Relaxed structures: Fd-3m MgCu2(110) on Fm-3m Al(111)

2 cells of MgCu2(110) on 10 of Al(111), with [1-10] along [1-21]; the film is strained by +1.3% and −0.7% in the plane and −0.1% along its normal. The learned potential PET-MAD placed the film on the substrate, for up to three pairs of terminations. DFT then relaxed up to 6 Å on each side of the interface, with the rest of the substrate held and the rest of the film rigid, and the same atoms of each slab alone.

The interface (60 Al, 40 Cu and 20 Mg atoms), relaxed in r2SCAN+rVV10:
120
Lattice="0 4.8717 0 -14.0635 0 0 0 0 38.4" pbc="T T F"
Al -12.659 0.803 7.246
Al -9.846 0.803 7.246
Al -7.033 0.803 7.246
Al -4.221 0.803 7.246
Al -1.408 0.803 7.246
Al -11.252 3.239 7.246
Al -8.44 3.239 7.246
Al -5.627 3.239 7.246
Al -2.814 3.239 7.246
Al -0.002 3.239 7.246
Al -14.062 1.62 9.565
Al -11.249 1.62 9.565
Al -8.437 1.62 9.565
Al -5.624 1.62 9.565
Al -2.811 1.62 9.565
Al -12.655 4.056 9.565
Al -9.843 4.056 9.565
Al -7.03 4.056 9.565
Al -4.217 4.056 9.565
Al -1.405 4.056 9.565
Al -11.251 0 11.861
Al -8.438 0 11.861
Al -5.625 0 11.861
Al -2.813 0 11.861
Al 0 0 11.861
Al -12.657 2.436 11.861
Al -9.844 2.436 11.861
Al -7.032 2.436 11.861
Al -4.219 2.436 11.861
Al -1.406 2.436 11.861
Al -12.657 0.812 14.158
Al -9.844 0.812 14.158
Al -7.032 0.812 14.158
Al -4.219 0.812 14.158
Al -1.406 0.812 14.158
Al -11.251 3.248 14.158
Al -8.438 3.248 14.158
Al -5.625 3.248 14.158
Al -2.813 3.248 14.158
Al 0 3.248 14.158
Al -5.621 1.623 16.43
Al -11.25 1.659 16.448
Al -12.65 4.1 16.445
Al -4.214 4.053 16.428
Al -8.432 1.614 16.471
Al -2.792 1.642 16.484
Al -0.01 1.654 16.463
Al -1.405 4.047 16.466
Al -9.835 4.094 16.459
Al -7.054 4.079 16.47
Al -2.766 0.037 18.709
Al -9.763 2.419 18.693
Al -7.078 2.505 18.718
Al -5.518 4.754 18.738
Al -0.082 4.827 18.707
Al -11.387 0.183 18.801
Al -4.33 2.315 18.802
Al -12.527 2.614 18.75
Al -8.416 0.033 19.136
Al -1.385 2.41 19.14
Cu -6.478 1.089 20.518
Cu -13.456 1.342 20.499
Cu -3.223 3.484 20.54
Cu -10.31 3.824 20.511
Cu -1.341 0.029 21.25
Cu -8.381 2.467 21.241
Mg -3.923 1.115 21.569
Mg -10.944 1.324 21.589
Mg -5.79 3.564 21.554
Mg -12.828 3.746 21.58
Cu -8.383 0.024 21.698
Cu -1.306 2.452 21.7
Cu -13.668 1.185 22.855
Cu -6.651 1.267 22.859
Cu -10.085 3.62 22.859
Cu -3.038 3.704 22.869
Cu -4.856 0.018 24.038
Mg -2.214 1.227 24.046
Cu -11.886 2.424 24.049
Cu -4.84 2.455 24.037
Mg -7.48 3.661 24.043
Cu -11.872 4.859 24.048
Mg -9.245 1.221 24.057
Mg -0.448 3.659 24.058
Cu -13.638 1.211 25.285
Cu -6.603 1.232 25.285
Cu -10.121 3.647 25.288
Cu -3.094 3.667 25.29
Cu -8.363 0.003 26.508
Cu -1.332 0.003 26.508
Mg -11 1.221 26.508
Mg -3.968 1.221 26.508
Cu -8.363 2.439 26.508
Cu -1.332 2.439 26.508
Mg -12.758 3.657 26.508
Mg -5.726 3.657 26.508
Cu -13.637 1.221 27.733
Cu -6.605 1.221 27.733
Cu -10.121 3.657 27.734
Cu -3.089 3.657 27.734
Cu -11.88 0.003 28.916
Cu -4.848 0.003 28.916
Mg -9.225 1.22 28.858
Mg -2.193 1.22 28.858
Cu -11.881 2.44 28.916
Cu -4.849 2.44 28.916
Mg -7.503 3.656 28.857
Mg -0.472 3.656 28.857
Cu -13.541 1.221 30.245
Cu -6.509 1.221 30.245
Cu -10.224 3.656 30.25
Cu -3.192 3.656 30.25
Cu -8.366 0.004 31.154
Cu -1.334 0.004 31.154
Mg -10.904 1.22 31.248
Mg -3.873 1.22 31.248
Cu -8.365 2.44 31.154
Cu -1.333 2.44 31.154
Mg -12.866 3.656 31.251
Mg -5.834 3.656 31.251

The strained slab of Fd-3m MgCu2(110) alone (40 Cu and 20 Mg atoms), relaxed in r2SCAN+rVV10:
60
Lattice="0 4.8717 0 -14.0635 0 0 0 0 24" pbc="T T F"
Cu -13.529 1.212 6.62
Cu -6.496 1.211 6.621
Cu -10.219 3.648 6.621
Cu -3.186 3.648 6.621
Mg -10.935 1.212 7.647
Mg -3.903 1.212 7.647
Mg -12.812 3.648 7.646
Mg -5.78 3.648 7.647
Cu -8.357 2.429 7.731
Cu -1.325 2.432 7.732
Cu -8.357 4.865 7.731
Cu -1.326 4.868 7.732
Cu -13.638 1.214 8.939
Cu -6.607 1.212 8.94
Cu -10.107 3.648 8.94
Cu -3.076 3.649 8.94
Mg -9.239 1.212 10.156
Mg -2.208 1.213 10.156
Cu -11.873 2.43 10.152
Cu -4.841 2.43 10.152
Mg -7.475 3.648 10.156
Mg -0.443 3.648 10.156
Cu -11.873 4.866 10.151
Cu -4.841 4.866 10.152
Cu -13.625 1.212 11.37
Cu -6.593 1.212 11.37
Cu -10.121 3.648 11.371
Cu -3.09 3.648 11.37
Mg -10.994 1.212 12.6
Mg -3.962 1.212 12.6
Cu -8.357 2.43 12.6
Cu -1.325 2.43 12.6
Mg -12.752 3.648 12.6
Mg -5.72 3.648 12.6
Cu -8.357 4.866 12.6
Cu -1.325 4.866 12.6
Cu -13.63 1.212 13.825
Cu -6.599 1.212 13.825
Cu -10.114 3.647 13.826
Cu -3.082 3.647 13.826
Mg -9.219 1.211 14.95
Mg -2.187 1.211 14.95
Mg -7.497 3.647 14.949
Mg -0.465 3.647 14.949
Cu -11.874 2.43 15.008
Cu -4.843 2.43 15.008
Cu -11.873 4.865 15.008
Cu -4.841 4.865 15.008
Cu -13.534 1.211 16.336
Cu -6.503 1.211 16.336
Cu -10.217 3.646 16.342
Cu -3.185 3.646 16.342
Cu -8.358 2.431 17.246
Cu -1.326 2.431 17.246
Cu -8.36 4.866 17.246
Cu -1.328 4.866 17.246
Mg -10.898 1.211 17.339
Mg -3.866 1.211 17.339
Mg -12.859 3.647 17.343
Mg -5.828 3.647 17.343

The interface (60 Al, 40 Cu and 20 Mg atoms), relaxed in r2SCAN+rVV10:
120
Lattice="0 4.8717 0 -14.0635 0 0 0 0 38.4" pbc="T T F"
Al -12.659 0.803 6.84
Al -9.846 0.803 6.84
Al -7.033 0.803 6.84
Al -4.221 0.803 6.84
Al -1.408 0.803 6.84
Al -11.252 3.239 6.84
Al -8.44 3.239 6.84
Al -5.627 3.239 6.84
Al -2.814 3.239 6.84
Al -0.002 3.239 6.84
Al -14.062 1.62 9.159
Al -11.249 1.62 9.159
Al -8.437 1.62 9.159
Al -5.624 1.62 9.159
Al -2.811 1.62 9.159
Al -12.655 4.056 9.159
Al -9.843 4.056 9.159
Al -7.03 4.056 9.159
Al -4.217 4.056 9.159
Al -1.405 4.056 9.159
Al -11.251 0 11.455
Al -8.438 0 11.455
Al -5.625 0 11.455
Al -2.813 0 11.455
Al 0 0 11.455
Al -12.657 2.436 11.455
Al -9.844 2.436 11.455
Al -7.032 2.436 11.455
Al -4.219 2.436 11.455
Al -1.406 2.436 11.455
Al -12.657 0.812 13.752
Al -9.844 0.812 13.752
Al -7.032 0.812 13.752
Al -4.219 0.812 13.752
Al -1.406 0.812 13.752
Al -11.251 3.248 13.752
Al -8.438 3.248 13.752
Al -5.625 3.248 13.752
Al -2.813 3.248 13.752
Al 0 3.248 13.752
Al -7.042 4.06 15.937
Al -8.442 1.637 16.047
Al -5.611 1.613 15.974
Al -0.047 1.63 15.982
Al -12.614 4.07 15.989
Al -2.83 1.629 16.076
Al -9.836 4.084 16.062
Al -4.22 4.055 16.075
Al -11.175 1.645 16.57
Al -1.47 4.064 16.588
Al -6.708 2.61 18.209
Al -6.141 0.165 18.28
Al -13.424 0.384 18.275
Al -13.365 2.827 18.289
Al -1.897 1.627 18.628
Al -9.035 1.441 18.691
Al -10.614 3.96 18.65
Al -3.515 4.076 18.677
Cu -1.091 4.035 19.466
Al -11.536 1.556 19.649
Al -4.507 1.652 19.601
Cu -8.067 4.024 19.606
Cu -9.836 0.318 20.889
Cu -2.771 0.394 20.862
Cu -9.814 2.771 20.878
Cu -2.794 2.844 20.857
Mg -7.25 1.56 20.982
Mg -0.227 1.586 20.984
Mg -12.499 4.007 20.994
Mg -5.46 4.023 20.992
Cu -11.62 1.566 22.109
Cu -4.576 1.594 22.085
Cu -8.072 4 22.116
Cu -1.031 4.026 22.073
Mg -1.962 1.59 23.349
Cu -13.37 2.793 23.349
Mg -3.682 4.027 23.341
Cu -13.372 0.362 23.355
Cu -6.327 0.365 23.352
Mg -8.992 1.571 23.359
Cu -6.328 2.794 23.357
Mg -10.72 4.005 23.351
Cu -11.611 1.577 24.582
Cu -4.569 1.582 24.571
Cu -8.092 4.015 24.566
Cu -1.072 4.015 24.55
Cu -9.845 0.362 25.8
Cu -2.814 0.362 25.8
Mg -7.209 1.58 25.8
Mg -0.177 1.58 25.8
Cu -9.845 2.798 25.8
Cu -2.814 2.798 25.8
Mg -12.482 4.016 25.8
Mg -5.451 4.016 25.8
Cu -11.594 1.58 27.031
Cu -4.562 1.58 27.031
Cu -8.072 4.016 26.99
Cu -1.04 4.016 26.99
Cu -13.35 0.368 28.216
Cu -6.318 0.368 28.216
Mg -8.987 1.579 28.175
Mg -1.955 1.579 28.175
Cu -13.349 2.794 28.217
Cu -6.318 2.794 28.217
Mg -10.738 4.015 28.201
Mg -3.706 4.015 28.201
Cu -8.08 4.017 29.384
Cu -1.049 4.017 29.384
Cu -11.664 1.58 29.54
Cu -4.632 1.58 29.54
Cu -9.85 0.362 30.556
Cu -2.818 0.362 30.556
Mg -7.295 1.578 30.637
Mg -0.263 1.578 30.637
Cu -9.852 2.8 30.555
Cu -2.82 2.8 30.555
Mg -12.428 4.015 30.642
Mg -5.396 4.015 30.642
Cu -7.993 4.013 31.694
Cu -0.961 4.013 31.694

The strained slab of Fd-3m MgCu2(110) alone (40 Cu and 20 Mg atoms), relaxed in r2SCAN+rVV10:
60
Lattice="0 4.8717 0 -14.0635 0 0 0 0 25.6" pbc="T T F"
Cu -8.025 4.014 6.867
Cu -0.993 4.015 6.866
Mg -7.291 1.579 7.921
Mg -0.259 1.579 7.921
Mg -12.407 4.015 7.869
Mg -5.376 4.015 7.869
Cu -9.867 0.369 8.014
Cu -2.835 0.369 8.014
Cu -9.867 2.79 8.014
Cu -2.835 2.79 8.014
Cu -11.686 1.579 9.021
Cu -4.654 1.579 9.022
Cu -8.093 4.016 9.162
Cu -1.061 4.015 9.161
Cu -13.363 0.362 10.36
Cu -6.332 0.362 10.36
Mg -8.99 1.58 10.38
Mg -1.958 1.58 10.38
Cu -13.363 2.797 10.36
Cu -6.332 2.797 10.36
Mg -10.759 4.016 10.36
Mg -3.727 4.016 10.36
Cu -11.601 1.58 11.545
Cu -4.569 1.58 11.545
Cu -8.097 4.016 11.569
Cu -1.065 4.016 11.569
Cu -9.856 0.362 12.806
Cu -2.824 0.362 12.806
Mg -7.219 1.581 12.806
Mg -0.187 1.581 12.806
Cu -9.856 2.798 12.806
Cu -2.824 2.798 12.806
Mg -12.493 4.016 12.806
Mg -5.461 4.016 12.806
Cu -11.605 1.58 14.038
Cu -4.573 1.58 14.038
Cu -8.082 4.016 13.996
Cu -1.05 4.016 13.996
Cu -13.36 0.368 15.223
Cu -6.329 0.368 15.223
Mg -8.998 1.579 15.182
Mg -1.966 1.579 15.182
Cu -13.36 2.794 15.224
Cu -6.328 2.794 15.224
Mg -10.748 4.015 15.207
Mg -3.717 4.015 15.207
Cu -8.091 4.017 16.391
Cu -1.059 4.017 16.391
Cu -11.674 1.581 16.547
Cu -4.643 1.581 16.547
Cu -9.861 0.363 17.563
Cu -2.829 0.363 17.563
Mg -7.305 1.578 17.644
Mg -0.274 1.578 17.644
Cu -9.862 2.801 17.562
Cu -2.83 2.801 17.562
Mg -12.438 4.015 17.649
Mg -5.407 4.015 17.649
Cu -8.003 4.013 18.701
Cu -0.972 4.013 18.701

The interface (60 Al, 40 Cu and 20 Mg atoms), relaxed in r2SCAN+rVV10:
120
Lattice="0 4.8717 0 -14.0635 0 0 0 0 38.4" pbc="T T F"
Al -12.659 0.803 6.962
Al -9.846 0.803 6.962
Al -7.033 0.803 6.962
Al -4.221 0.803 6.962
Al -1.408 0.803 6.962
Al -11.252 3.239 6.962
Al -8.44 3.239 6.962
Al -5.627 3.239 6.962
Al -2.814 3.239 6.962
Al -0.002 3.239 6.962
Al -14.062 1.62 9.28
Al -11.249 1.62 9.28
Al -8.437 1.62 9.28
Al -5.624 1.62 9.28
Al -2.811 1.62 9.28
Al -12.655 4.056 9.28
Al -9.843 4.056 9.28
Al -7.03 4.056 9.28
Al -4.217 4.056 9.28
Al -1.405 4.056 9.28
Al -11.251 0 11.577
Al -8.438 0 11.577
Al -5.625 0 11.577
Al -2.813 0 11.577
Al 0 0 11.577
Al -12.657 2.436 11.577
Al -9.844 2.436 11.577
Al -7.032 2.436 11.577
Al -4.219 2.436 11.577
Al -1.406 2.436 11.577
Al -12.657 0.812 13.873
Al -9.844 0.812 13.873
Al -7.032 0.812 13.873
Al -4.219 0.812 13.873
Al -1.406 0.812 13.873
Al -11.251 3.248 13.873
Al -8.438 3.248 13.873
Al -5.625 3.248 13.873
Al -2.813 3.248 13.873
Al 0 3.248 13.873
Al -11.223 1.65 16.05
Al -0.026 1.615 16.127
Al -9.811 4.036 16.15
Al -12.685 4.09 16.056
Al -8.453 1.615 16.18
Al -7.021 4.07 16.25
Al -1.396 4.08 16.171
Al -5.619 1.649 16.275
Al -2.84 1.674 16.293
Al -4.224 4.077 16.3
Al -11.337 0.05 18.201
Al -12.543 2.49 18.205
Al -8.663 0.002 18.523
Al -7.336 2.442 18.53
Al -1.09 2.427 18.487
Al -2.577 4.848 18.517
Al -5.732 0.037 18.653
Al -3.693 2.408 19.22
Al -10.113 2.433 19.273
Al -13.852 4.857 19.279
Cu -1.612 1.181 20.619
Cu -1.633 3.625 20.627
Cu -8.42 1.198 20.695
Cu -8.423 3.621 20.681
Mg -13.018 2.402 20.907
Mg -5.929 2.406 20.941
Mg -11.102 4.838 20.914
Mg -4.124 4.841 20.961
Cu -10.29 2.407 21.871
Cu -3.339 2.398 21.894
Cu -13.842 4.837 21.858
Cu -6.747 4.837 21.954
Cu -12.064 1.183 23.16
Cu -5.027 1.184 23.231
Mg -7.691 2.406 23.204
Mg -0.686 2.403 23.168
Cu -12.067 3.62 23.161
Cu -5.024 3.621 23.231
Mg -9.377 4.84 23.184
Mg -2.355 4.841 23.193
Cu -10.297 2.404 24.368
Cu -3.248 2.403 24.388
Cu -13.832 4.839 24.365
Cu -6.788 4.84 24.416
Cu -8.545 1.186 25.624
Cu -1.513 1.186 25.624
Mg -12.94 2.404 25.624
Mg -5.908 2.404 25.624
Cu -8.545 3.622 25.624
Cu -1.513 3.622 25.624
Mg -11.181 4.84 25.624
Mg -4.15 4.84 25.624
Cu -10.307 2.404 26.828
Cu -3.276 2.404 26.828
Cu -13.815 4.84 26.83
Cu -6.783 4.84 26.83
Cu -12.062 1.188 28.04
Cu -5.03 1.188 28.04
Mg -7.667 2.403 28.032
Mg -0.636 2.403 28.032
Cu -12.06 3.623 28.04
Cu -5.028 3.623 28.04
Mg -9.424 4.839 28.031
Mg -2.392 4.839 28.031
Cu -10.301 2.405 29.246
Cu -3.269 2.405 29.246
Cu -13.819 4.84 29.247
Cu -6.787 4.84 29.247
Cu -8.545 1.186 30.468
Cu -1.514 1.186 30.468
Mg -12.991 2.403 30.514
Mg -5.959 2.403 30.514
Cu -8.546 3.623 30.466
Cu -1.514 3.623 30.466
Mg -11.136 4.839 30.513
Mg -4.104 4.839 30.513
Cu -10.426 2.404 31.567
Cu -3.394 2.404 31.567
Cu -13.701 4.837 31.57
Cu -6.669 4.837 31.57

The strained slab of Fd-3m MgCu2(110) alone (40 Cu and 20 Mg atoms), relaxed in r2SCAN+rVV10:
60
Lattice="0 4.8717 0 -14.0635 0 0 0 0 24" pbc="T T F"
Mg -13.048 2.399 6.58
Mg -6.016 2.399 6.58
Mg -11.067 4.835 6.579
Mg -4.035 4.835 6.579
Cu -8.541 1.181 6.68
Cu -1.51 1.182 6.68
Cu -8.541 3.617 6.68
Cu -1.51 3.618 6.679
Cu -10.378 2.399 7.633
Cu -3.346 2.4 7.633
Cu -13.737 4.835 7.635
Cu -6.705 4.835 7.635
Cu -12.057 1.181 8.96
Cu -5.025 1.181 8.96
Mg -7.667 2.399 8.991
Mg -0.635 2.399 8.991
Cu -12.057 3.617 8.96
Cu -5.025 3.617 8.96
Mg -9.415 4.835 8.99
Mg -2.383 4.835 8.99
Cu -10.288 2.399 10.142
Cu -3.256 2.399 10.142
Cu -13.825 4.835 10.143
Cu -6.793 4.835 10.143
Cu -8.54 1.181 11.402
Cu -1.509 1.181 11.402
Mg -12.935 2.399 11.402
Mg -5.903 2.399 11.402
Cu -8.54 3.617 11.402
Cu -1.509 3.617 11.402
Mg -11.177 4.835 11.402
Mg -4.146 4.835 11.402
Cu -10.303 2.399 12.607
Cu -3.271 2.399 12.607
Cu -13.811 4.835 12.609
Cu -6.779 4.835 12.609
Cu -12.057 1.184 13.819
Cu -5.026 1.184 13.819
Mg -7.663 2.398 13.81
Mg -0.631 2.398 13.81
Cu -12.055 3.619 13.819
Cu -5.024 3.619 13.819
Mg -9.42 4.834 13.81
Mg -2.388 4.834 13.81
Cu -10.297 2.4 15.025
Cu -3.265 2.4 15.025
Cu -13.815 4.836 15.026
Cu -6.783 4.836 15.026
Cu -8.541 1.182 16.247
Cu -1.509 1.182 16.247
Cu -8.541 3.618 16.245
Cu -1.51 3.618 16.245
Mg -12.987 2.398 16.293
Mg -5.955 2.398 16.293
Mg -11.132 4.835 16.291
Mg -4.1 4.835 16.291
Cu -10.422 2.4 17.345
Cu -3.39 2.4 17.345
Cu -13.697 4.832 17.348
Cu -6.665 4.832 17.348
